Relaxed structures: Im-3m Cr(100) on P42/mnm CoGa3(001)

4 cells of Cr(100) on 1 of CoGa3(001), with [001] along [100]; the film is strained by +4.4% and +4.4% in the plane and −4.8% along its normal. The learned potential PET-MAD placed the film on the substrate, for up to three pairs of terminations. DFT then relaxed up to 6 Å on each side of the interface, with the rest of the substrate held and the rest of the film rigid, and the same atoms of each slab alone.

The interface (Co8Cr32Ga24), relaxed in r2SCAN+rVV10:
64
Lattice="6.1609 0 0 0 6.1609 0 0 0 35.84" pbc="T T F"
Ga 5.312 0.841 6.797
Ga 1.99 1.985 6.806
Ga 4.166 4.168 6.793
Ga 0.845 5.329 6.813
Ga 6.16 3.079 8.149
Co 4.025 2.134 8.214
Co 2.136 4.019 8.22
Ga 3.087 6.156 8.152
Ga 4.037 4.032 9.749
Ga 2.129 2.125 9.755
Ga 5.211 0.948 9.881
Ga 0.946 5.214 9.877
Ga 3.08 0 11.416
Co 0.956 0.956 11.416
Ga 0 3.08 11.416
Co 5.205 5.205 11.416
Ga 5.184 0.984 12.895
Ga 0.988 5.18 12.894
Ga 2.157 2.152 13.019
Ga 4.124 4.119 13.163
Co 4.041 2.153 14.467
Co 2.16 4.035 14.464
Ga 2.389 0.33 15.031
Ga 0.34 2.38 15.033
Ga 4.707 0.631 16.035
Ga 0.646 4.691 16.042
Ga 3.936 3.926 16.1
Co 0.776 0.761 16.914
Ga 2.376 2.354 17.784
Co 5.332 5.32 17.775
Ga 5.491 2.498 17.856
Ga 2.517 5.477 17.857
Cr 0.828 0.81 19.346
Cr 3.996 0.831 19.313
Cr 3.893 3.876 19.269
Cr 0.848 3.977 19.309
Cr 2.39 2.371 20.711
Cr 5.481 2.379 20.711
Cr 5.465 5.445 20.702
Cr 2.398 5.462 20.711
Cr 0.854 0.833 22.214
Cr 3.937 0.835 22.206
Cr 0.855 3.917 22.205
Cr 3.934 3.914 22.194
Cr 2.396 2.376 23.656
Cr 5.477 2.376 23.655
Cr 2.397 5.456 23.655
Cr 5.476 5.456 23.654
Cr 0.856 0.835 25.152
Cr 3.937 0.835 25.152
Cr 0.856 3.916 25.152
Cr 3.937 3.916 25.152
Cr 2.397 2.376 26.556
Cr 5.477 2.376 26.556
Cr 2.397 5.456 26.556
Cr 5.477 5.456 26.556
Cr 0.856 0.835 27.961
Cr 3.937 0.835 27.961
Cr 0.856 3.916 27.961
Cr 3.937 3.916 27.961
Cr 2.397 2.376 29.365
Cr 5.477 2.376 29.365
Cr 2.397 5.456 29.365
Cr 5.477 5.456 29.365

The strained slab of Im-3m Cr(100) alone (Cr32), relaxed in r2SCAN+rVV10:
32
Lattice="6.1609 0 0 0 6.1609 0 0 0 23.04" pbc="T T F"
Cr 0.899 0.872 6.365
Cr 3.979 0.872 6.365
Cr 0.899 3.953 6.365
Cr 3.979 3.953 6.365
Cr 2.439 2.413 7.792
Cr 5.519 2.413 7.792
Cr 2.439 5.493 7.792
Cr 5.519 5.493 7.792
Cr 0.899 0.872 9.28
Cr 3.979 0.872 9.28
Cr 0.899 3.953 9.28
Cr 3.979 3.953 9.28
Cr 2.439 2.413 10.737
Cr 5.519 2.413 10.737
Cr 2.439 5.493 10.737
Cr 5.519 5.493 10.737
Cr 0.899 0.872 12.222
Cr 3.979 0.872 12.222
Cr 0.899 3.953 12.222
Cr 3.979 3.953 12.222
Cr 2.439 2.413 13.626
Cr 5.519 2.413 13.626
Cr 2.439 5.493 13.626
Cr 5.519 5.493 13.626
Cr 0.899 0.872 15.03
Cr 3.979 0.872 15.03
Cr 0.899 3.953 15.03
Cr 3.979 3.953 15.03
Cr 2.439 2.413 16.434
Cr 5.519 2.413 16.434
Cr 2.439 5.493 16.434
Cr 5.519 5.493 16.434

The interface (Co8Cr32Ga24), relaxed in r2SCAN+rVV10:
64
Lattice="6.1609 0 0 0 6.1609 0 0 0 38.4" pbc="T T F"
Ga 4.087 3.989 7.671
Ga 0.22 5.156 7.976
Ga 3.041 0.098 8.667
Ga 0.124 2.591 8.716
Co 2.072 4.083 8.985
Co 4.018 2.149 9.132
Ga 2.092 2.106 10.46
Ga 4.053 4.075 10.493
Ga 5.223 0.882 10.614
Ga 0.975 5.18 10.704
Ga 3.079 0.009 12.137
Ga 6.143 3.065 12.124
Co 0.956 0.956 12.21
Co 5.202 5.205 12.218
Ga 5.228 0.933 13.746
Ga 0.933 5.228 13.746
Ga 2.147 2.147 13.823
Ga 4.013 4.013 13.823
Ga 3.083 0.001 15.191
Co 4.029 2.119 15.332
Co 2.137 4.043 15.327
Ga 0.004 3.078 16.072
Ga 1.207 5.597 16.85
Ga 4.962 0.565 16.851
Ga 2.217 2.07 16.888
Ga 3.952 4.093 16.886
Co 0.421 1.42 18.243
Co 5.753 4.732 18.241
Ga 4.644 2.945 19.322
Ga 1.543 3.199 19.324
Ga 4.562 0.144 19.455
Ga 1.621 6.003 19.452
Cr 0.071 1.531 20.916
Cr 3.041 1.561 20.891
Cr 3.145 4.583 20.889
Cr 6.116 4.613 20.913
Cr 4.638 0.002 22.309
Cr 1.549 3.078 22.304
Cr 4.639 3.064 22.304
Cr 1.551 6.139 22.308
Cr 0.015 1.53 23.803
Cr 3.091 1.53 23.802
Cr 0.013 4.61 23.803
Cr 3.099 4.61 23.801
Cr 1.555 3.071 25.253
Cr 4.635 3.069 25.253
Cr 1.555 6.15 25.253
Cr 4.635 6.15 25.253
Cr 0.014 1.529 26.756
Cr 3.094 1.529 26.756
Cr 0.014 4.61 26.756
Cr 3.094 4.61 26.756
Cr 1.554 3.07 28.16
Cr 4.635 3.07 28.16
Cr 1.554 6.15 28.16
Cr 4.635 6.15 28.16
Cr 0.014 1.529 29.564
Cr 3.094 1.529 29.564
Cr 0.014 4.61 29.564
Cr 3.094 4.61 29.564
Cr 1.554 3.07 30.968
Cr 4.635 3.07 30.968
Cr 1.554 6.15 30.968
Cr 4.635 6.15 30.968

The interface (Co8Cr32Ga24), relaxed in r2SCAN+rVV10:
64
Lattice="6.1609 0 0 0 6.1609 0 0 0 35.84" pbc="T T F"
Ga 0.005 3.085 6.506
Ga 3.074 6.155 6.509
Co 0.914 0.916 6.891
Co 5.244 5.245 6.887
Ga 5.142 1.018 8.197
Ga 1.009 5.152 8.211
Ga 2.148 2.14 8.344
Ga 4.022 4.021 8.353
Co 4.03 2.131 9.94
Ga 0.003 3.071 9.862
Co 2.131 4.029 9.942
Ga 3.083 6.16 9.865
Ga 2.147 2.147 11.477
Ga 4.013 4.013 11.477
Ga 5.228 0.933 11.554
Ga 0.933 5.228 11.554
Co 0.945 0.948 13.051
Ga 6.127 3.063 13.142
Co 5.203 5.206 13.121
Ga 3.06 6.131 13.141
Ga 5.164 0.946 14.622
Ga 0.941 5.17 14.622
Ga 2.131 2.137 14.707
Ga 4.116 4.124 14.866
Co 3.988 2.176 16.188
Co 2.169 3.995 16.188
Ga 2.61 0.139 16.439
Ga 0.131 2.621 16.437
Ga 4.077 4.085 17.815
Ga 4.328 0.858 18.077
Ga 0.852 4.335 18.079
Ga 0.822 0.831 18.177
Cr 2.515 2.523 19.34
Cr 5.598 2.568 19.485
Cr 2.56 5.607 19.485
Cr 5.516 5.525 19.614
Cr 0.971 0.98 20.925
Cr 4.04 0.993 20.911
Cr 0.985 4.048 20.911
Cr 4.028 4.037 20.904
Cr 2.503 2.511 22.382
Cr 5.587 2.514 22.401
Cr 2.506 5.595 22.401
Cr 5.585 5.593 22.422
Cr 0.964 0.973 23.858
Cr 4.044 0.973 23.856
Cr 0.965 4.052 23.856
Cr 4.043 4.052 23.854
Cr 2.504 2.512 25.358
Cr 5.585 2.512 25.358
Cr 2.504 5.593 25.358
Cr 5.585 5.593 25.358
Cr 0.964 0.972 26.762
Cr 4.044 0.972 26.762
Cr 0.964 4.053 26.762
Cr 4.044 4.053 26.762
Cr 2.504 2.512 28.166
Cr 5.585 2.512 28.166
Cr 2.504 5.593 28.166
Cr 5.585 5.593 28.166
Cr 0.964 0.972 29.57
Cr 4.044 0.972 29.57
Cr 0.964 4.053 29.57
Cr 4.044 4.053 29.57
